Relaxed surfaces of MgNi3B2 (P6222)

Miller indices refer to the conventional cell with roughly a = 4.8 Å, c = 8.7 Å. A slab's termination, or an adsorbate's site, needn't be the most stable one. Unless it was free, the lattice is the bulk crystal's, which may come from another functional.

A (10-10) slab (36 B, 18 Mg and 54 Ni atoms), relaxed in r2SCAN with the first 38 atoms held:
108
Lattice="4.8433 0 0 0 17.3851 0 0 0 26.9033" pbc="T T F"
B 0 5.795 11.354
B 0 14.488 11.354
B 0.389 0 12.028
B 4.455 2.898 12.028
B 0.389 8.693 12.028
B 4.455 11.59 12.028
Ni 3.632 1.093 12.502
Ni 1.211 1.805 12.502
Ni 1.211 4.346 12.502
Ni 3.632 4.702 12.502
Ni 1.211 6.888 12.502
Ni 3.632 7.244 12.502
Ni 3.632 9.785 12.502
Ni 1.211 10.497 12.502
Ni 1.211 13.039 12.502
Ni 3.632 13.395 12.502
Ni 1.211 15.58 12.502
Ni 3.632 15.936 12.502
B 2.033 0 12.977
B 2.81 2.898 12.977
B 2.033 8.693 12.977
B 2.81 11.59 12.977
B 2.422 5.795 13.65
B 2.422 14.488 13.65
Mg 0 0 14.6
Ni 2.422 1.449 14.6
Mg 0 2.898 14.6
Ni 2.422 3.99 14.6
Mg 0 5.795 14.6
Ni 2.422 7.6 14.6
Mg 0 8.693 14.6
Ni 2.422 10.141 14.6
Mg 0 11.59 14.6
Ni 2.422 12.683 14.6
Mg 0 14.488 14.6
Ni 2.422 16.292 14.6
B 2.422 5.795 15.549
B 2.422 14.488 15.549
B 2.422 5.795 7.74
B 1.91 2.92 8.087
B 2.933 8.67 8.087
B 2.18 11.748 8.053
B 2.663 17.227 8.053
Ni 1.13 1.089 8.283
Ni 3.461 1.704 8.323
Ni 3.42 4.236 8.336
Ni 1.01 4.71 8.268
Ni 3.833 6.88 8.268
Ni 1.424 7.354 8.336
Ni 1.383 9.886 8.323
Ni 3.713 10.501 8.283
Ni 3.703 12.969 8.4
Ni 1.335 13.516 8.364
Ni 3.508 15.459 8.364
Ni 1.141 16.006 8.4
B 0.475 11.703 8.569
B 4.368 17.273 8.569
B 0.214 2.862 8.673
B 4.629 8.728 8.673
B 0 5.795 9.535
B 0 14.488 9.466
Mg 2.369 0.006 10.448
Ni 4.796 1.465 10.401
Ni 4.791 3.975 10.39
Mg 2.422 5.795 10.37
Ni 0.052 7.615 10.39
Ni 0.047 10.126 10.401
Mg 2.475 11.584 10.448
Ni 0.058 12.662 10.409
Mg 2.422 14.488 10.424
Ni 4.785 16.313 10.409
Mg 2.397 2.881 10.477
Mg 2.446 8.709 10.477
B 2.811 0.019 16.226
B 2.013 2.907 16.248
B 2.831 8.683 16.248
B 2.033 11.572 16.226
Ni 1.208 1.098 16.68
Ni 3.622 1.825 16.676
Ni 3.62 4.355 16.695
Ni 1.203 4.709 16.664
Ni 3.64 6.881 16.664
Ni 1.223 7.235 16.695
Ni 1.222 9.765 16.676
Ni 3.635 10.492 16.68
Ni 3.652 13.036 16.689
Ni 1.241 13.377 16.691
Ni 3.602 15.598 16.691
Ni 1.191 15.939 16.689
B 4.43 0.025 17.218
B 0.413 11.565 17.218
B 0.381 2.918 17.266
B 4.462 8.672 17.266
B 0 14.488 17.744
B 0 5.795 17.836
Ni 4.836 1.446 18.708
Ni 0.007 10.144 18.708
Mg 2.428 0.023 18.835
Ni 0.085 4.098 18.793
Mg 2.422 5.795 18.809
Ni 4.758 7.492 18.793
Mg 2.415 11.567 18.835
Ni 0.018 12.75 18.817
Ni 4.825 16.226 18.817
Mg 2.444 2.892 18.851
Mg 2.399 8.698 18.851
Mg 2.422 14.488 18.916
B 0 14.488 19.519
